Relaxed structures from a DFT study of the reaction O-Hf(MeCp)2(OMe)* + H2O → O-Hf(MeCp)2(OH)* + MeOH (co-reactant's ligand exchange; following O-H* + Hf(MeCp)2Me(OMe) → O-Hf(MeCp)2(OMe)* + CH4; the grafted Hf is bonded to one O of the surface) on hydroxylated monoclinic HfO2(-111), with 2.3 terminal OH and 2.3 bridging OH per nm²

They can include metastable forms and reference structures, such as a clean host or a free molecule. Learned potentials proposed many of the starting structures, and made any amorphous part.

A slab (C13H30Hf37O80), relaxed in r2SCAN+rVV10 with the first 45 atoms held:
160
Lattice="11.8704 0 0 -4.9449 11.0328 0 0 0 30" pbc="T T F"
H 5.751 0.775 6.004
H 0.148 4.439 6
H 6.411 8.122 6.001
O 6.536 0.742 6.556
O 0.933 4.409 6.553
O 7.196 8.091 6.554
H 7.313 2.317 6.789
H 1.708 5.995 6.787
H -3.897 9.674 6.787
O 7.827 3.063 7.194
O 2.221 6.74 7.193
O -3.384 10.418 7.194
O 10.59 0.437 7.717
O 4.985 4.115 7.717
O -0.62 7.793 7.717
O 4.18 0.523 7.891
O -1.425 4.201 7.891
O 4.84 7.878 7.891
O 1.743 1.992 8.309
Hf 9.5 2.307 8.263
O 8.008 5.67 8.308
Hf 3.895 5.984 8.263
O 2.403 9.348 8.307
Hf -1.71 9.662 8.263
Hf 6.26 0.164 8.485
O 8.253 0.694 8.528
Hf 3.756 2.563 8.468
Hf 0.655 3.841 8.484
O 2.648 4.372 8.528
Hf -1.849 6.241 8.467
Hf 6.92 7.519 8.484
O -2.957 8.05 8.527
Hf 4.416 9.918 8.467
Hf 0.508 0.409 8.787
Hf 6.774 4.087 8.787
Hf 1.168 7.764 8.787
O 5.817 2.116 9.188
O 0.213 5.793 9.187
O 6.478 9.47 9.187
O -0.556 2.245 9.378
O 5.71 5.923 9.378
O 0.104 9.6 9.378
O 8.502 3.201 9.728
O 2.897 6.879 9.728
O -2.708 10.556 9.728
O 3.693 2.744 10.431
O -1.904 6.457 10.441
O 4.357 10.118 10.432
O 6.605 0.137 10.789
O 1.006 3.824 10.786
O 7.281 7.5 10.794
O 0.205 0.299 10.937
O 6.477 3.979 10.939
O 0.865 7.663 10.941
Hf 5.493 1.966 11.288
Hf -0.119 5.661 11.299
Hf 6.156 9.333 11.295
Hf -0.269 2.275 11.541
Hf 5.999 5.957 11.536
O -1.384 4.092 11.605
O 4.886 7.771 11.614
Hf 0.386 9.632 11.604
O 4.231 0.406 11.656
O 9.625 1.676 11.668
O 4.019 5.365 11.661
Hf 2.902 7.182 11.74
O -1.584 9.03 11.683
Hf 8.514 3.484 11.75
Hf -2.693 10.838 11.755
Hf 8.357 0.115 11.978
Hf 2.758 3.807 11.961
Hf -2.842 7.473 12.009
O 1.776 1.776 12.357
O 8.05 5.47 12.362
O 2.425 9.157 12.359
O 7.226 1.933 12.498
O 1.63 5.646 12.488
O -3.967 9.31 12.494
O 4.569 3.019 12.82
O 5.201 10.359 12.837
O -1.04 6.682 12.875
O -0.274 2.566 13.564
O 5.991 6.212 13.563
O 0.344 9.819 13.66
O 8.793 3.465 13.893
O 3.198 7.205 13.907
O 2.428 3.695 14.028
O -2.376 10.842 13.988
O -3.152 7.359 14.125
O 3.085 11.009 14.085
Hf 1.467 1.692 14.486
Hf 7.732 5.331 14.477
Hf 2.119 9.024 14.503
O 6.258 8.746 14.705
O 5.598 1.389 14.798
Hf 7.596 1.912 14.803
Hf 4.506 3.248 14.768
O 0.022 5.057 14.783
Hf 2.004 5.6 14.787
Hf -3.638 9.296 14.828
Hf 5.15 10.564 14.799
O 0.223 0.116 14.938
Hf -1.087 6.841 14.855
Hf -1.261 3.447 15.049
O 6.524 3.768 15.009
Hf 5.003 7.162 15.011
O 0.927 7.428 15.077
Hf -0.633 10.884 15.186
O 9.675 1.557 15.411
O -2.346 5.253 15.44
O 4.093 5.26 15.382
O 3.25 1.781 15.479
O -1.534 8.854 15.639
O 3.938 9.005 15.572
O 0.434 2.691 16.098
O 6.688 6.404 16.092
O 1.196 10.04 16.144
H 0.96 3.431 16.498
H 7.184 7.123 16.525
H 1.718 10.803 16.514
O 7.365 1.331 16.75
O 1.839 4.953 16.714
O -3.854 9.012 16.768
H -2.507 6.972 16.865
H 2.696 4.884 17.143
O -1.244 10.891 17.228
H 8.175 1.328 17.266
H 5.189 1.287 17.508
H 0.125 6.305 17.468
H 0.55 9.185 17.466
C -2.101 6.74 17.854
Hf -2.242 9.123 17.89
H -0.159 0.43 18.021
C 4.272 0.929 17.986
C -0.812 6.058 17.961
H 3.561 1.754 18.06
O 0.015 8.834 18.228
H 5.975 9.887 18.185
H 0.247 7.905 18.373
C 8.849 5.902 18.597
H 7.778 6.045 18.633
C 6.52 10.664 18.726
C -0.943 4.983 18.819
H 1.1 4.352 18.932
H 4.542 0.578 18.982
H -0.071 3.039 19.076
C 9.545 4.892 19.202
C 0.128 4.083 19.34
C -4.123 10.094 19.357
H 10.798 0.047 19.487
H 2.171 0.813 19.455
H 7.237 7.958 19.632
C -2.93 10.795 19.646
C -3.922 8.759 19.76
H 9.14 4.15 19.879
C -2.624 8.635 20.319
C -2.013 9.903 20.26
H 0.182 4.127 20.431
H -1.012 10.135 20.59
H -2.183 7.722 20.691

A slab (C13H30Hf37O80), relaxed in r2SCAN+rVV10 with the first 45 atoms held:
160
Lattice="11.8704 0 0 -4.9449 11.0328 0 0 0 30" pbc="T T F"
H 5.751 0.775 6.004
H 0.148 4.439 6
H 6.411 8.122 6.001
O 6.536 0.742 6.556
O 0.933 4.409 6.553
O 7.196 8.091 6.554
H 7.313 2.317 6.789
H 1.708 5.995 6.787
H -3.897 9.674 6.787
O 7.827 3.063 7.194
O 2.221 6.74 7.193
O -3.384 10.418 7.194
O 10.59 0.437 7.717
O 4.985 4.115 7.717
O -0.62 7.793 7.717
O 4.18 0.523 7.891
O -1.425 4.201 7.891
O 4.84 7.878 7.891
O 1.743 1.992 8.309
Hf 9.5 2.307 8.263
O 8.008 5.67 8.308
Hf 3.895 5.984 8.263
O 2.403 9.348 8.307
Hf -1.71 9.662 8.263
Hf 6.26 0.164 8.485
O 8.253 0.694 8.528
Hf 3.756 2.563 8.468
Hf 0.655 3.841 8.484
O 2.648 4.372 8.528
Hf -1.849 6.241 8.467
Hf 6.92 7.519 8.484
O -2.957 8.05 8.527
Hf 4.416 9.918 8.467
Hf 0.508 0.409 8.787
Hf 6.774 4.087 8.787
Hf 1.168 7.764 8.787
O 5.817 2.116 9.188
O 0.213 5.793 9.187
O 6.478 9.47 9.187
O -0.556 2.245 9.378
O 5.71 5.923 9.378
O 0.104 9.6 9.378
O 8.502 3.201 9.728
O 2.897 6.879 9.728
O -2.708 10.556 9.728
O 3.691 2.746 10.434
O -1.908 6.443 10.434
O 4.359 10.121 10.434
O 6.606 0.142 10.794
O 1.008 3.816 10.788
O 7.275 7.502 10.787
O 0.207 0.3 10.936
O 6.472 3.976 10.937
O 0.867 7.662 10.941
Hf 5.49 1.97 11.292
Hf -0.114 5.656 11.293
Hf 6.153 9.333 11.295
Hf -0.268 2.272 11.545
Hf 5.996 5.955 11.536
O -1.38 4.089 11.617
O 4.886 7.77 11.616
Hf 0.387 9.633 11.6
O 4.229 0.408 11.657
O 9.624 1.679 11.669
Hf 8.513 3.489 11.748
O 4.018 5.361 11.661
Hf 2.902 7.175 11.743
O -1.585 9.033 11.673
Hf -2.693 10.839 11.758
Hf 8.36 0.118 11.982
Hf 2.756 3.803 11.974
Hf -2.845 7.475 11.984
O 1.775 1.772 12.374
O 8.04 5.47 12.352
O 2.431 9.155 12.356
O 7.229 1.942 12.504
O 1.629 5.639 12.489
O -3.97 9.312 12.494
O 4.564 3.019 12.83
O -1.04 6.688 12.843
O 5.212 10.367 12.845
O -0.282 2.537 13.574
O 5.981 6.206 13.566
O 0.347 9.823 13.651
O 8.795 3.49 13.903
O 3.199 7.196 13.909
O 2.422 3.693 14.047
O -2.382 10.829 13.995
O -3.156 7.352 14.079
O 3.086 11.012 14.083
Hf 1.461 1.678 14.507
Hf 7.731 5.346 14.48
Hf 2.124 9.023 14.49
O 6.256 8.744 14.716
O 5.592 1.393 14.8
Hf 7.592 1.919 14.8
Hf 4.499 3.248 14.781
O 0.006 5.057 14.763
Hf 1.994 5.601 14.811
Hf -1.094 6.858 14.813
Hf -3.637 9.259 14.831
Hf 5.152 10.564 14.809
O 0.238 0.088 15.014
Hf -1.266 3.456 15.038
O 6.521 3.773 15.007
Hf 5.002 7.15 15.023
O 0.927 7.433 15.056
Hf -0.635 10.878 15.182
O 9.668 1.562 15.406
O 4.069 5.257 15.412
O 3.246 1.772 15.494
O -2.349 5.306 15.478
O -1.496 8.814 15.598
O 3.938 9.005 15.568
O 0.419 2.704 16.101
O 6.691 6.404 16.084
O 1.216 10.071 16.12
H 0.93 3.453 16.507
H 7.215 7.142 16.48
H 1.735 10.844 16.484
O 7.354 1.335 16.746
O 1.733 5.007 16.742
O -3.757 8.675 16.717
H -0.99 6.401 17.195
O -1.291 10.785 17.201
H 8.161 1.325 17.269
H 2.534 4.946 17.268
H 0.623 9.271 17.364
H 5.124 1.191 17.537
H 8.301 5.709 17.731
H 11.62 0.14 17.873
Hf -2.154 8.904 17.858
H 6.024 9.52 17.898
C 4.203 0.812 17.992
H 3.487 1.631 18.073
C -1.514 6.561 18.149
O 0.132 8.83 18.118
H 0.513 7.956 18.243
C 9.155 5.763 18.387
C 6.46 10.312 18.512
H 4.463 0.441 18.983
C -4.177 9.822 19.197
H 5.711 10.619 19.248
H 2.013 0.612 19.283
C -0.644 6.236 19.291
H 0.383 6.553 19.435
H 7.291 7.662 19.528
C -3.038 10.595 19.508
C 9.262 5.148 19.603
C 7.943 8.512 19.659
H 8.491 4.56 20.086
C -1.308 5.42 20.163
C -2.103 9.776 20.197
C -2.661 8.485 20.288
H -1.14 10.075 20.58
H -2.195 7.616 20.724
H -0.851 3.81 21.508
C -0.81 4.902 21.472
H 0.222 5.207 21.651
H -1.415 5.266 22.308

A slab (C13H30Hf37O80), relaxed in r2SCAN+rVV10 with the first 45 atoms held:
160
Lattice="11.8704 0 0 -4.9449 11.0328 0 0 0 30" pbc="T T F"
H 5.751 0.775 6.004
H 0.148 4.439 6
H 6.411 8.122 6.001
O 6.536 0.742 6.556
O 0.933 4.409 6.553
O 7.196 8.091 6.554
H 7.313 2.317 6.789
H 1.708 5.995 6.787
H -3.897 9.674 6.787
O 7.827 3.063 7.194
O 2.221 6.74 7.193
O -3.384 10.418 7.194
O 10.59 0.437 7.717
O 4.985 4.115 7.717
O -0.62 7.793 7.717
O 4.18 0.523 7.891
O -1.425 4.201 7.891
O 4.84 7.878 7.891
O 1.743 1.992 8.309
Hf 9.5 2.307 8.263
O 8.008 5.67 8.308
Hf 3.895 5.984 8.263
O 2.403 9.348 8.307
Hf -1.71 9.662 8.263
Hf 6.26 0.164 8.485
O 8.253 0.694 8.528
Hf 3.756 2.563 8.468
Hf 0.655 3.841 8.484
O 2.648 4.372 8.528
Hf -1.849 6.241 8.467
Hf 6.92 7.519 8.484
O -2.957 8.05 8.527
Hf 4.416 9.918 8.467
Hf 0.508 0.409 8.787
Hf 6.774 4.087 8.787
Hf 1.168 7.764 8.787
O 5.817 2.116 9.188
O 0.213 5.793 9.187
O 6.478 9.47 9.187
O -0.556 2.245 9.378
O 5.71 5.923 9.378
O 0.104 9.6 9.378
O 8.502 3.201 9.728
O 2.897 6.879 9.728
O -2.708 10.556 9.728
O 3.7 2.761 10.433
O -1.91 6.449 10.432
O 4.363 10.123 10.437
O 6.614 0.15 10.797
O 1.008 3.823 10.782
O 7.274 7.507 10.79
O 0.205 0.297 10.94
O 6.471 3.974 10.939
O 0.864 7.661 10.944
Hf 5.493 1.971 11.293
Hf -0.114 5.656 11.287
Hf 6.153 9.335 11.299
Hf -0.268 2.275 11.538
Hf 5.997 5.954 11.542
O 4.223 0.412 11.614
O -1.384 4.09 11.605
O 4.888 7.767 11.618
Hf 0.387 9.641 11.596
O 9.623 1.678 11.681
Hf 8.511 3.491 11.747
O 4.022 5.357 11.67
Hf 2.903 7.174 11.744
O -1.585 9.036 11.692
Hf -2.691 10.847 11.758
Hf 8.363 0.113 11.992
Hf 2.757 3.799 11.974
Hf -2.854 7.475 11.989
O 8.035 5.469 12.348
O 2.437 9.151 12.35
O 1.775 1.79 12.35
O 7.229 1.946 12.522
O 1.628 5.634 12.49
O -3.968 9.312 12.514
O 4.559 2.996 12.846
O -1.063 6.675 12.831
O 5.21 10.344 12.856
O -0.273 2.55 13.56
O 5.983 6.2 13.579
O 0.389 9.916 13.625
O 8.795 3.522 13.907
O 3.203 7.186 13.905
O -2.385 10.896 13.968
O 2.429 3.685 14.055
O -3.208 7.319 14.091
O 3.096 11.017 14.095
Hf 1.475 1.691 14.49
Hf 7.741 5.351 14.492
Hf 2.118 9.031 14.486
O 0.002 5.06 14.734
Hf 7.582 1.928 14.793
Hf 4.496 3.229 14.801
Hf 1.987 5.604 14.796
Hf -1.103 6.88 14.785
O 6.272 8.736 14.774
Hf -3.598 9.287 14.812
Hf 5.162 10.555 14.824
O 5.596 1.393 14.861
O 0.244 0.105 14.966
Hf -1.26 3.468 15.017
O 6.515 3.776 15.015
Hf 4.996 7.145 15.025
O 0.913 7.437 15.013
Hf -0.644 10.826 15.212
O -1.51 8.858 15.281
O 9.672 1.583 15.387
O 4.061 5.255 15.429
O 3.24 1.752 15.543
O -2.344 5.318 15.554
O 3.922 8.992 15.557
O 0.412 2.721 16.097
O 6.692 6.389 16.121
O 1.19 10.033 16.115
H 1.72 10.803 16.424
H 0.929 3.487 16.474
H 7.215 7.11 16.518
O 1.702 4.992 16.727
O 7.437 1.36 16.782
O -3.732 8.946 16.794
H 8.34 1.343 17.118
H 10.524 0.381 17.246
H 2.508 4.942 17.248
H -1.788 6.669 17.215
H 5.943 9.649 17.151
O -1.337 10.713 17.325
H 5.208 1.019 17.452
C 5.736 10.493 17.821
H 1.006 1.409 17.864
C 4.316 0.723 18.013
H 0.197 8.365 18.004
H 3.678 1.601 18.125
C -1.693 7.206 18.145
H 2.238 9.664 18.149
H 7.276 0.112 18.39
Hf -2.728 9.487 18.356
H 4.818 10.27 18.368
C 0.953 0.663 18.646
C -0.66 8.057 18.587
C 6.892 10.694 18.737
O 2.45 10.298 18.845
H 4.658 0.372 18.989
H 8.298 6.527 19.124
C -2.66 7.105 19.17
C 1.813 0.539 19.771
C -0.964 8.473 19.914
C 7.189 9.9 19.875
H 2.636 1.187 20.024
H 6.612 9.053 20.218
C -2.197 7.869 20.262
H 0.727 9.75 20.273
C -3.567 10.48 20.536
C -0.104 9.3 20.816
H -2.697 7.967 21.213
H -0.669 10.092 21.314
H -3.13 10.15 21.464
H 0.322 8.672 21.604

A slab (C13H30Hf37O80), relaxed in r2SCAN+rVV10 with the first 45 atoms held:
160
Lattice="11.8704 0 0 -4.9449 11.0328 0 0 0 30" pbc="T T F"
H 5.751 0.775 6.004
H 0.148 4.439 6
H 6.411 8.122 6.001
O 6.536 0.742 6.556
O 0.933 4.409 6.553
O 7.196 8.091 6.554
H 7.313 2.317 6.789
H 1.708 5.995 6.787
H -3.897 9.674 6.787
O 7.827 3.063 7.194
O 2.221 6.74 7.193
O -3.384 10.418 7.194
O 10.59 0.437 7.717
O 4.985 4.115 7.717
O -0.62 7.793 7.717
O 4.18 0.523 7.891
O -1.425 4.201 7.891
O 4.84 7.878 7.891
O 1.743 1.992 8.309
Hf 9.5 2.307 8.263
O 8.008 5.67 8.308
Hf 3.895 5.984 8.263
O 2.403 9.348 8.307
Hf -1.71 9.662 8.263
Hf 6.26 0.164 8.485
O 8.253 0.694 8.528
Hf 3.756 2.563 8.468
Hf 0.655 3.841 8.484
O 2.648 4.372 8.528
Hf -1.849 6.241 8.467
Hf 6.92 7.519 8.484
O -2.957 8.05 8.527
Hf 4.416 9.918 8.467
Hf 0.508 0.409 8.787
Hf 6.774 4.087 8.787
Hf 1.168 7.764 8.787
O 5.817 2.116 9.188
O 0.213 5.793 9.187
O 6.478 9.47 9.187
O -0.556 2.245 9.378
O 5.71 5.923 9.378
O 0.104 9.6 9.378
O 8.502 3.201 9.728
O 2.897 6.879 9.728
O -2.708 10.556 9.728
O 3.699 2.771 10.436
O -1.903 6.451 10.431
O 4.365 10.132 10.435
O 6.611 0.153 10.801
O 1.018 3.823 10.791
O 7.276 7.512 10.784
O 0.206 0.299 10.941
O 6.469 3.975 10.94
O 0.865 7.659 10.948
Hf 5.478 1.984 11.312
Hf -0.106 5.652 11.289
Hf 6.153 9.335 11.296
Hf -0.263 2.279 11.541
Hf 5.995 5.957 11.534
O 4.217 0.409 11.605
O -1.379 4.088 11.593
O 4.879 7.772 11.592
Hf 0.388 9.646 11.592
O 9.628 1.676 11.68
Hf 8.517 3.491 11.738
O 4.026 5.359 11.69
Hf 2.901 7.174 11.743
O -1.585 9.036 11.693
Hf -2.693 10.849 11.758
Hf 8.361 0.115 11.985
Hf 2.776 3.788 12.004
Hf -2.85 7.477 11.978
O 8.042 5.472 12.327
O 2.436 9.158 12.346
O 1.769 1.791 12.36
O 7.238 1.95 12.513
O 1.631 5.628 12.509
O -3.973 9.311 12.517
O -1.068 6.66 12.836
O 4.535 2.961 12.873
O 5.205 10.337 12.861
O -0.28 2.547 13.573
O 6.011 6.276 13.554
O 0.392 9.93 13.625
O 8.84 3.531 13.89
O 3.196 7.211 13.897
O -2.391 10.889 13.955
O 2.429 3.676 14.099
O -3.204 7.324 14.082
O 3.09 11.03 14.097
Hf 7.753 5.362 14.448
Hf 1.473 1.683 14.497
Hf 2.117 9.042 14.48
Hf 7.589 1.956 14.75
O 6.513 3.805 14.794
O -0.003 5.061 14.76
Hf 1.985 5.614 14.797
Hf -1.115 6.877 14.788
O 6.279 8.747 14.807
Hf -3.594 9.285 14.8
Hf 5.159 10.567 14.823
O 5.603 1.397 14.884
Hf 4.476 3.226 14.895
O 0.244 0.102 14.982
Hf -1.256 3.469 15.034
Hf 4.988 7.164 14.997
O 0.907 7.444 15.006
Hf -0.645 10.835 15.207
O -1.513 8.863 15.266
O 9.637 1.578 15.413
O 4.059 5.304 15.406
O 3.222 1.695 15.561
O -2.357 5.325 15.569
O 3.92 9.012 15.551
O 0.408 2.705 16.118
O 6.654 6.33 16.129
O 1.187 10.038 16.118
H 0.929 3.47 16.488
H 7.182 7.046 16.53
H 1.705 10.752 16.522
O 1.723 4.992 16.732
O 7.317 1.806 16.816
O -3.709 8.877 16.789
H 6.031 2.846 17.149
O 5.212 3.42 17.099
H 5.548 4.33 17.06
H 5.981 9.644 17.092
H 2.536 4.91 17.237
H -0.281 7.458 17.185
H 10.566 0.373 17.274
H 8.136 1.812 17.318
O -1.311 10.64 17.347
H 5.235 0.909 17.591
H -2.69 6.283 17.715
C 5.771 10.456 17.799
H 1.085 1.326 18.015
C 4.292 0.65 18.078
H 3.669 1.544 18.116
C -0.886 7.529 18.08
Hf -2.672 9.374 18.331
H 4.846 10.201 18.322
C -2.119 6.913 18.38
H 1.159 9.425 18.415
C 0.996 0.53 18.743
C 6.913 10.579 18.744
H 4.538 0.315 19.088
C -0.449 8.261 19.214
C 0.876 8.934 19.346
H 1.644 8.188 19.568
C -2.481 7.3 19.692
C 7.167 9.703 19.828
C 1.827 0.308 19.877
H 6.565 8.846 20.094
H 2.652 0.926 20.191
H 8.502 6.991 20.223
C -1.437 8.119 20.205
H 0.883 9.664 20.158
C -3.598 10.207 20.555
H -1.383 8.542 21.196
H -3.202 9.795 21.468

A slab (C13H28Hf37O79), relaxed in r2SCAN+rVV10 with the first 45 atoms held:
157
Lattice="11.8704 0 0 -4.9449 11.0328 0 0 0 30" pbc="T T F"
H 5.751 0.775 6.004
H 0.148 4.439 6
H 6.411 8.122 6.001
O 6.536 0.742 6.556
O 0.933 4.409 6.553
O 7.196 8.091 6.554
H 7.313 2.317 6.789
H 1.708 5.995 6.787
H -3.897 9.674 6.787
O 7.827 3.063 7.194
O 2.221 6.74 7.193
O -3.384 10.418 7.194
O 10.59 0.437 7.717
O 4.985 4.115 7.717
O -0.62 7.793 7.717
O 4.18 0.523 7.891
O -1.425 4.201 7.891
O 4.84 7.878 7.891
O 1.743 1.992 8.309
Hf 9.5 2.307 8.263
O 8.008 5.67 8.308
Hf 3.895 5.984 8.263
O 2.403 9.348 8.307
Hf -1.71 9.662 8.263
Hf 6.26 0.164 8.485
O 8.253 0.694 8.528
Hf 3.756 2.563 8.468
Hf 0.655 3.841 8.484
O 2.648 4.372 8.528
Hf -1.849 6.241 8.467
Hf 6.92 7.519 8.484
O -2.957 8.05 8.527
Hf 4.416 9.918 8.467
Hf 0.508 0.409 8.787
Hf 6.774 4.087 8.787
Hf 1.168 7.764 8.787
O 5.817 2.116 9.188
O 0.213 5.793 9.187
O 6.478 9.47 9.187
O -0.556 2.245 9.378
O 5.71 5.923 9.378
O 0.104 9.6 9.378
O 8.502 3.201 9.728
O 2.897 6.879 9.728
O -2.708 10.556 9.728
O 3.699 2.762 10.433
O -1.911 6.447 10.432
O 4.363 10.122 10.436
O 6.614 0.149 10.795
O 1.007 3.824 10.782
O 7.275 7.506 10.791
O 0.206 0.297 10.941
O 6.471 3.975 10.937
O 0.863 7.66 10.944
Hf 5.493 1.972 11.293
Hf -0.115 5.654 11.287
Hf 6.154 9.334 11.298
Hf -0.268 2.275 11.541
Hf 5.996 5.953 11.542
O 4.222 0.413 11.612
O -1.383 4.088 11.608
O 4.888 7.767 11.62
Hf 0.387 9.641 11.593
O 9.625 1.677 11.68
Hf 8.511 3.489 11.747
O 4.021 5.359 11.67
Hf 2.902 7.176 11.746
O -1.586 9.034 11.692
Hf -2.69 10.849 11.757
Hf 8.361 0.114 11.99
Hf 2.756 3.801 11.973
Hf -2.853 7.473 11.988
O 2.437 9.152 12.35
O 1.773 1.793 12.35
O 8.033 5.465 12.35
O 7.231 1.948 12.516
O 1.626 5.634 12.491
O -3.967 9.311 12.517
O 4.558 3.003 12.841
O -1.069 6.666 12.835
O 5.213 10.346 12.854
O -0.276 2.546 13.568
O 5.983 6.198 13.579
O 0.39 9.918 13.619
O 8.797 3.521 13.914
O 3.201 7.187 13.907
O -2.386 10.902 13.962
O 2.427 3.685 14.056
O -3.211 7.314 14.091
O 3.099 11.019 14.089
Hf 1.476 1.691 14.493
Hf 7.74 5.347 14.495
Hf 2.115 9.037 14.492
O -0.003 5.056 14.742
O 5.589 1.397 14.829
Hf 7.583 1.921 14.806
Hf 4.497 3.23 14.797
Hf 1.984 5.604 14.794
Hf -1.114 6.873 14.788
O 6.277 8.737 14.779
Hf -3.593 9.287 14.799
Hf 5.162 10.558 14.818
O 0.248 0.101 14.973
Hf -1.262 3.463 15.026
O 6.514 3.775 15.02
Hf 4.994 7.145 15.021
O 0.906 7.436 15.002
Hf -0.634 10.833 15.202
O -1.515 8.864 15.263
O 9.67 1.577 15.4
O 4.06 5.258 15.428
O 3.241 1.752 15.546
O -2.349 5.322 15.572
O 3.926 8.998 15.552
O 0.411 2.712 16.11
O 6.689 6.39 16.124
O 1.179 10.043 16.099
H 0.927 3.477 16.484
H 7.21 7.12 16.507
H 1.707 10.787 16.483
O 1.705 5.004 16.731
O 7.373 1.339 16.764
O -3.705 8.915 16.79
H 5.982 9.658 17.109
H 8.209 1.306 17.237
H 2.521 4.953 17.236
H -0.236 7.578 17.169
H 10.591 0.393 17.26
O -1.307 10.715 17.334
H 5.204 1.057 17.507
H -2.624 6.346 17.691
C 5.782 10.485 17.803
C 4.291 0.756 18.03
H 1.083 1.366 18.01
H 3.624 1.617 18.103
C -0.838 7.622 18.067
Hf -2.653 9.426 18.324
H 4.856 10.25 18.332
C -2.061 6.981 18.359
H 1.173 9.553 18.429
C 1.003 0.571 18.738
C 6.927 10.614 18.744
H 4.591 0.433 19.028
C -0.419 8.353 19.21
C 0.89 9.053 19.355
H 1.673 8.322 19.581
C -2.435 7.351 19.672
C 7.191 9.74 19.827
C 1.842 0.353 19.869
H 6.597 8.877 20.095
H 2.668 0.973 20.178
H 8.552 7.02 20.196
C -1.408 8.184 20.196
H 0.875 9.779 20.17
C -3.575 10.251 20.549
H -1.366 8.599 21.19
H -3.174 9.843 21.462

A slab (C12H26Hf37O79), relaxed in r2SCAN+rVV10 with the first 45 atoms held:
154
Lattice="11.8704 0 0 -4.9449 11.0328 0 0 0 30" pbc="T T F"
H 5.751 0.775 6.004
H 0.148 4.439 6
H 6.411 8.122 6.001
O 6.536 0.742 6.556
O 0.933 4.409 6.553
O 7.196 8.091 6.554
H 7.313 2.317 6.789
H 1.708 5.995 6.787
H -3.897 9.674 6.787
O 7.827 3.063 7.194
O 2.221 6.74 7.193
O -3.384 10.418 7.194
O 10.59 0.437 7.717
O 4.985 4.115 7.717
O -0.62 7.793 7.717
O 4.18 0.523 7.891
O -1.425 4.201 7.891
O 4.84 7.878 7.891
O 1.743 1.992 8.309
Hf 9.5 2.307 8.263
O 8.008 5.67 8.308
Hf 3.895 5.984 8.263
O 2.403 9.348 8.307
Hf -1.71 9.662 8.263
Hf 6.26 0.164 8.485
O 8.253 0.694 8.528
Hf 3.756 2.563 8.468
Hf 0.655 3.841 8.484
O 2.648 4.372 8.528
Hf -1.849 6.241 8.467
Hf 6.92 7.519 8.484
O -2.957 8.05 8.527
Hf 4.416 9.918 8.467
Hf 0.508 0.409 8.787
Hf 6.774 4.087 8.787
Hf 1.168 7.764 8.787
O 5.817 2.116 9.188
O 0.213 5.793 9.187
O 6.478 9.47 9.187
O -0.556 2.245 9.378
O 5.71 5.923 9.378
O 0.104 9.6 9.378
O 8.502 3.201 9.728
O 2.897 6.879 9.728
O -2.708 10.556 9.728
O 3.699 2.758 10.432
O -1.912 6.448 10.432
O 4.364 10.126 10.439
O 6.616 0.148 10.795
O 1.005 3.823 10.78
O 7.275 7.509 10.794
O 0.205 0.297 10.94
O 6.47 3.973 10.938
O 0.864 7.66 10.942
Hf 5.495 1.971 11.294
Hf -0.117 5.654 11.287
Hf 6.152 9.338 11.302
Hf -0.271 2.274 11.54
Hf 5.999 5.954 11.543
O 4.226 0.411 11.618
O -1.385 4.087 11.612
O 4.89 7.767 11.621
Hf 0.391 9.637 11.584
O 9.622 1.677 11.681
O 4.023 5.357 11.667
Hf 2.905 7.174 11.743
O -1.584 9.037 11.691
Hf 8.507 3.487 11.75
Hf -2.69 10.849 11.755
Hf 8.36 0.115 12
Hf 2.756 3.801 11.966
Hf -2.854 7.476 11.992
O 1.773 1.792 12.346
O 2.444 9.149 12.347
O 8.033 5.465 12.35
O 7.227 1.946 12.521
O 1.627 5.636 12.486
O -3.964 9.317 12.519
O 4.555 2.998 12.84
O -1.067 6.671 12.83
O 5.21 10.35 12.862
O -0.274 2.541 13.566
O 5.981 6.192 13.58
O 0.401 9.902 13.611
O 8.79 3.523 13.92
O 3.203 7.184 13.904
O 2.426 3.685 14.046
O -2.381 10.918 13.968
O -3.214 7.311 14.091
O 3.082 11.01 14.106
Hf 1.471 1.699 14.487
Hf 7.739 5.347 14.498
Hf 2.129 9.024 14.487
O -0.004 5.048 14.722
O 5.575 1.4 14.847
Hf 7.598 1.92 14.831
Hf 4.494 3.244 14.793
Hf 1.98 5.603 14.789
Hf -1.11 6.866 14.782
O 6.281 8.733 14.773
Hf -3.591 9.284 14.82
Hf 5.164 10.559 14.83
O 0.256 0.102 14.998
Hf -1.268 3.459 15.027
O 6.508 3.774 15.022
Hf 5 7.147 15.024
O 0.909 7.43 15.003
O -1.506 8.848 15.249
Hf -0.619 10.827 15.158
O 9.681 1.555 15.357
O 4.055 5.258 15.428
O 3.224 1.793 15.592
O -2.345 5.318 15.571
O 3.928 8.988 15.554
O 0.414 2.731 16.094
O 6.687 6.388 16.125
O 1.167 10.019 16.108
H 0.93 3.501 16.469
H 7.21 7.112 16.518
H 1.71 10.717 16.525
O 1.691 4.995 16.721
O 7.461 1.497 16.811
O -3.733 8.901 16.798
H 5.989 9.606 17.139
H 3.212 0.715 17.212
H 2.495 4.95 17.246
O -1.433 10.824 17.212
H 6.65 1.742 17.264
H -0.02 8.19 17.295
H 10.162 0.163 17.528
H -2.191 6.547 17.493
H 0.785 1.332 17.641
C 5.68 10.291 17.94
C -0.668 8.053 18.15
C -1.792 7.206 18.253
Hf -2.693 9.546 18.305
C 0.859 0.654 18.481
H 4.92 9.774 18.526
H 0.858 10.292 18.817
C 6.874 10.647 18.757
C -0.512 8.748 19.381
C 1.826 0.691 19.522
C -2.366 7.398 19.531
H 2.641 1.396 19.609
C 0.576 9.719 19.701
H 8.633 6.889 19.917
C 7.323 9.991 19.933
H 1.471 9.195 20.049
C -1.554 8.327 20.232
H 6.833 9.156 20.413
C -3.414 10.693 20.429
H 0.276 10.414 20.488
H -1.702 8.653 21.248
H -2.886 10.483 21.343
